Relaxed structures: Fm-3m LaH2(111) on Cmcm VB(001)

8 cells of LaH2(111) on 9 of VB(001), with [10-1] along [010]; the film is strained by +0.1% and −1.5% in the plane and +0.4% along its normal. The learned potential PET-MAD placed the film on the substrate, for up to three pairs of terminations. DFT then relaxed up to 6 Å on each side of the interface, with the rest of the substrate held and the rest of the film rigid, and the same atoms of each slab alone.

The interface (72 B, 64 H, 32 La and 72 V atoms), relaxed in r2SCAN+rVV10:
240
Lattice="0 7.9992 0 -13.6387 3.9996 0 0 0 38.4" pbc="T T F"
V -7.577 2.871 7.5
V -4.546 2.871 7.5
V -1.515 2.871 7.5
B -12.122 4.425 7.504
B -9.091 4.425 7.504
B -6.06 4.425 7.504
B -3.03 4.425 7.504
B 0.001 4.425 7.504
V -12.123 6.871 7.5
V -9.092 6.871 7.5
V -6.061 6.871 7.5
V -3.03 6.871 7.5
V 0 6.871 7.5
B -10.607 8.425 7.504
B -7.576 8.425 7.504
B -4.545 8.425 7.504
B -1.514 8.425 7.504
V -10.607 10.87 7.5
V -3.03 1.177 8.896
V 0.001 1.177 8.896
B -9.091 3.465 8.941
B -6.061 3.465 8.941
B -3.03 3.465 8.941
B 0.001 3.465 8.941
V -10.607 5.177 8.896
V -7.577 5.177 8.896
V -4.546 5.177 8.896
V -1.515 5.177 8.896
B -10.607 7.465 8.941
B -7.576 7.465 8.941
B -4.545 7.465 8.941
B -1.514 7.465 8.941
V -12.123 9.177 8.896
V -9.092 9.177 8.896
V -6.061 9.177 8.896
B -12.122 11.465 8.941
B -1.515 0.495 10.413
V -7.577 2.815 10.421
V -4.546 2.815 10.421
V -1.515 2.815 10.421
B -12.123 4.495 10.413
B -9.092 4.495 10.413
B -6.061 4.495 10.413
B -3.03 4.495 10.413
B 0.001 4.495 10.413
V -12.123 6.815 10.421
V -9.092 6.815 10.421
V -6.061 6.815 10.421
V -3.03 6.815 10.421
V 0 6.815 10.421
B -10.607 8.494 10.413
B -7.576 8.494 10.413
B -4.545 8.494 10.413
V -10.608 10.814 10.421
V -3.03 1.176 11.888
V 0 1.176 11.888
B -9.092 3.492 11.891
B -6.061 3.492 11.891
B -3.031 3.492 11.891
B 0 3.492 11.891
V -10.607 5.176 11.888
V -7.577 5.176 11.888
V -4.546 5.176 11.888
V -1.515 5.175 11.888
B -10.608 7.491 11.891
B -7.577 7.491 11.891
B -4.546 7.491 11.891
B -1.515 7.491 11.891
V -12.123 9.175 11.888
V -9.092 9.175 11.888
V -6.061 9.175 11.888
B -12.123 11.491 11.891
B -1.514 0.5 13.361
V -7.575 2.815 13.371
V -4.55 2.812 13.372
V -1.517 2.816 13.37
B -12.121 4.494 13.362
B -9.092 4.498 13.358
B -6.06 4.49 13.364
B -3.034 4.495 13.361
B 0 4.492 13.362
V -12.126 6.813 13.369
V -9.095 6.817 13.37
V -6.061 6.812 13.371
V -3.03 6.813 13.367
B -10.612 8.496 13.365
B -7.577 8.498 13.362
B -4.549 8.495 13.364
V -13.633 10.813 13.367
V -10.608 10.813 13.366
V -3.034 1.171 14.838
B -9.088 3.497 14.833
B -3.04 3.487 14.843
B -0.001 3.486 14.848
V -13.627 5.172 14.838
V -10.61 5.174 14.837
V -7.569 5.174 14.831
V -4.551 5.165 14.842
V -1.517 5.17 14.829
B -10.618 7.494 14.848
B -7.576 7.498 14.84
B -4.549 7.495 14.846
B -1.506 7.497 14.832
V -12.132 9.167 14.841
V -9.097 9.173 14.833
V -6.064 9.171 14.844
B -12.119 11.493 14.842
B -6.062 3.486 14.855
B -1.501 0.545 16.295
B -12.101 4.509 16.331
B -9.081 4.534 16.277
B -6.061 4.481 16.332
B -3.032 4.498 16.294
B -0.024 4.491 16.323
V -9.104 6.833 16.348
V -3.015 6.826 16.328
B -10.628 8.507 16.326
B -7.592 8.523 16.314
B -4.553 8.509 16.337
V -10.605 10.805 16.342
V -7.58 2.817 16.374
V -4.564 2.793 16.391
V -1.531 2.819 16.363
V -12.131 6.799 16.38
V -6.054 6.802 16.359
V -13.624 10.81 16.356
V -3.006 1.176 17.746
B -9.078 3.583 17.706
V -7.562 5.226 17.689
V -4.519 5.152 17.68
V -1.569 5.268 17.69
B -7.61 7.514 17.744
B -1.505 7.57 17.703
V -9.137 9.246 17.713
B -12.069 11.5 17.736
B -6.08 3.54 17.843
B -0.058 3.467 17.774
B -3.054 3.553 17.78
V -13.618 5.109 17.787
V -10.516 5.164 17.77
B -10.603 7.536 17.792
B -4.513 7.508 17.768
V -12.179 9.077 17.763
V -6.112 9.081 17.788
H -2.135 5.816 19.313
H -9.781 5.71 19.378
H -9.355 9.864 19.435
H -2.743 1.718 19.477
H -13.342 4.643 19.515
H -12.57 8.613 19.467
H -6.227 8.593 19.538
La -4.915 2.392 20.216
La -1.544 3.802 20.197
La -11.935 6.4 20.17
La -5.272 6.366 20.196
La -8.342 3.9 20.291
La -8.53 7.859 20.256
La -11.669 10.522 20.282
La -1.675 7.853 20.403
H -3.728 4.404 21.017
H -7.435 6.021 21.14
H -0.302 6.003 21.138
H -3.998 8.186 21.146
H -7.257 9.922 21.135
H -0.487 1.927 21.212
H -10.587 4.429 21.186
H -10.745 8.308 21.163
H -6.108 4.185 21.64
H -4.997 2.143 22.722
H -1.582 4.139 22.715
H -11.84 6.204 22.706
H -4.997 6.219 22.719
H -8.445 4.149 22.795
H -8.416 8.116 22.755
H -1.612 8.109 22.837
H -11.818 10.182 22.764
La -3.886 4.193 23.471
La -7.297 10.135 23.528
La -0.482 2.124 23.576
La -10.708 4.194 23.554
La -7.284 6.121 23.552
La -0.444 6.122 23.574
La -10.702 8.187 23.572
La -3.903 8.176 23.568
H -2.764 2.158 24.381
H -12.992 4.157 24.381
H -6.173 4.157 24.381
H -9.583 6.157 24.381
H -2.764 6.157 24.381
H -12.992 8.157 24.381
H -6.173 8.157 24.381
H -9.583 10.157 24.381
H -7.295 2.157 26.004
H -0.475 2.157 26.004
H -10.704 4.157 26.004
H -3.885 4.157 26.004
H -7.295 6.157 26.004
H -0.475 6.157 26.004
H -10.704 8.157 26.004
H -3.885 8.157 26.004
La -2.76 2.156 26.831
La -12.989 4.156 26.831
La -6.169 4.156 26.831
La -9.579 6.156 26.831
La -2.76 6.156 26.831
La -12.989 8.156 26.831
La -6.169 8.156 26.831
La -9.579 10.155 26.831
H -5.046 2.16 27.692
H -8.455 4.16 27.692
H -1.636 4.16 27.692
H -11.865 6.16 27.692
H -5.046 6.159 27.692
H -8.455 8.159 27.692
H -1.636 8.159 27.692
H -11.865 10.159 27.692
H -2.772 2.155 29.297
H -13.001 4.155 29.297
H -6.181 4.155 29.297
H -9.591 6.155 29.297
H -2.772 6.155 29.297
H -13.001 8.155 29.297
H -6.181 8.155 29.297
H -9.591 10.155 29.297
La -5.05 2.156 30.033
La -8.459 4.156 30.033
La -1.64 4.156 30.033
La -11.869 6.156 30.033
La -5.05 6.156 30.033
La -8.459 8.156 30.033
La -1.64 8.156 30.033
La -11.869 10.156 30.033
H -7.335 2.16 30.944
H -0.515 2.16 30.944
H -10.744 4.16 30.944
H -3.925 4.16 30.944
H -7.335 6.16 30.944
H -0.515 6.16 30.944
H -10.744 8.16 30.944
H -3.925 8.16 30.944

The strained slab of Fm-3m LaH2(111) alone (64 H and 32 La atoms), relaxed in r2SCAN+rVV10:
96
Lattice="0 7.9992 0 -13.6387 3.9996 0 0 0 25.6" pbc="T T F"
H -2.732 2.165 7.045
H -12.961 4.165 7.045
H -6.142 4.165 7.045
H -9.552 6.165 7.045
H -2.732 6.165 7.045
H -12.961 8.165 7.045
H -6.142 8.165 7.045
H -9.552 10.165 7.045
La -5.016 2.166 7.977
La -8.426 4.165 7.977
La -1.606 4.165 7.977
La -11.835 6.165 7.977
La -5.016 6.165 7.977
La -8.426 8.165 7.977
La -1.606 8.165 7.977
La -11.835 10.165 7.977
H -7.301 2.166 8.702
H -0.482 2.166 8.702
H -10.711 4.166 8.702
H -3.892 4.166 8.702
H -7.301 6.166 8.702
H -0.482 6.166 8.702
H -10.711 8.166 8.702
H -3.892 8.166 8.702
H -5.02 2.168 10.313
H -8.429 4.168 10.313
H -1.61 4.168 10.313
H -11.839 6.168 10.313
H -5.02 6.168 10.313
H -8.429 8.168 10.313
H -1.61 8.168 10.313
H -11.839 10.167 10.313
La -7.304 2.17 11.153
La -0.484 2.17 11.153
La -10.713 4.169 11.153
La -3.894 4.169 11.153
La -7.304 6.169 11.153
La -0.484 6.169 11.153
La -10.713 8.169 11.153
La -3.894 8.169 11.153
H -2.775 2.17 11.983
H -13.004 4.17 11.983
H -6.184 4.17 11.983
H -9.594 6.17 11.983
H -2.775 6.17 11.983
H -13.004 8.17 11.983
H -6.184 8.17 11.983
H -9.594 10.169 11.983
H -7.306 2.17 13.606
H -0.486 2.17 13.606
H -10.715 4.17 13.606
H -3.896 4.17 13.606
H -7.306 6.17 13.606
H -0.486 6.17 13.606
H -10.715 8.169 13.606
H -3.896 8.169 13.606
La -2.771 2.169 14.433
La -13 4.169 14.433
La -6.18 4.169 14.433
La -9.59 6.168 14.433
La -2.771 6.168 14.433
La -13 8.168 14.433
La -6.18 8.168 14.433
La -9.59 10.168 14.433
H -5.057 2.173 15.294
H -8.466 4.172 15.294
H -1.647 4.172 15.294
H -11.876 6.172 15.294
H -5.057 6.172 15.294
H -8.466 8.172 15.294
H -1.647 8.172 15.294
H -11.876 10.172 15.294
H -2.783 2.168 16.898
H -13.012 4.168 16.898
H -6.192 4.168 16.898
H -9.602 6.168 16.898
H -2.783 6.168 16.898
H -13.012 8.167 16.898
H -6.192 8.167 16.898
H -9.602 10.167 16.898
La -5.061 2.169 17.635
La -8.47 4.169 17.635
La -1.651 4.169 17.635
La -11.88 6.169 17.635
La -5.061 6.169 17.635
La -8.47 8.168 17.635
La -1.651 8.168 17.635
La -11.88 10.168 17.635
H -7.346 2.173 18.546
H -0.527 2.173 18.546
H -10.756 4.173 18.546
H -3.936 4.173 18.546
H -7.346 6.173 18.546
H -0.527 6.173 18.546
H -10.756 8.172 18.546
H -3.936 8.172 18.546
